Relaxed structures: Im-3m Nb(110) on Fddd Sc2S3(001)

10 cells of Nb(110) on 2 of Sc2S3(001), with [001] along [110]; the film is strained by +4.2% and −4.2% in the plane and −0.4% along its normal. The learned potential PET-MAD placed the film on the substrate, for up to three pairs of terminations. DFT then relaxed up to 6 Å on each side of the interface, with the rest of the substrate held and the rest of the film rigid, and the same atoms of each slab alone.

The strained slab of Im-3m Nb(110) alone (Nb50), relaxed in r2SCAN+rVV10:
50
Lattice="6.3706 0 0 -2.1913 12.0362 0 0 0 22.4" pbc="T T F"
Nb 0.728 1.194 6.647
Nb 3.914 1.196 6.646
Nb 2.201 3.601 6.645
Nb 5.386 3.601 6.646
Nb 0.485 6.007 6.646
Nb 3.67 6.006 6.647
Nb -1.229 8.416 6.646
Nb 1.956 8.416 6.647
Nb 0.246 10.82 6.647
Nb 3.431 10.823 6.646
Nb 2.326 1.194 8.86
Nb 5.511 1.194 8.86
Nb 0.613 3.6 8.86
Nb 3.799 3.601 8.86
Nb 2.084 6.007 8.86
Nb 5.269 6.008 8.86
Nb 0.371 8.415 8.86
Nb 3.556 8.415 8.86
Nb -1.34 10.822 8.86
Nb 1.845 10.822 8.86
Nb 0.74 1.195 11.202
Nb 3.926 1.195 11.202
Nb 2.213 3.602 11.202
Nb 5.399 3.602 11.202
Nb 0.501 6.009 11.202
Nb 3.686 6.009 11.202
Nb -1.211 8.416 11.202
Nb 1.974 8.416 11.202
Nb 0.261 10.824 11.202
Nb 3.447 10.824 11.202
Nb 2.331 1.197 13.531
Nb 5.516 1.197 13.531
Nb 0.619 3.605 13.531
Nb 3.804 3.605 13.531
Nb -1.093 6.012 13.531
Nb 2.092 6.012 13.531
Nb 0.38 8.419 13.531
Nb 3.565 8.419 13.531
Nb -1.333 10.826 13.531
Nb 1.852 10.826 13.531
Nb 0.734 1.194 15.753
Nb 3.919 1.194 15.753
Nb 2.207 3.601 15.753
Nb 5.392 3.601 15.753
Nb 0.495 6.008 15.753
Nb 3.68 6.008 15.753
Nb -1.218 8.415 15.753
Nb 1.967 8.415 15.753
Nb 0.255 10.823 15.753
Nb 3.44 10.823 15.753
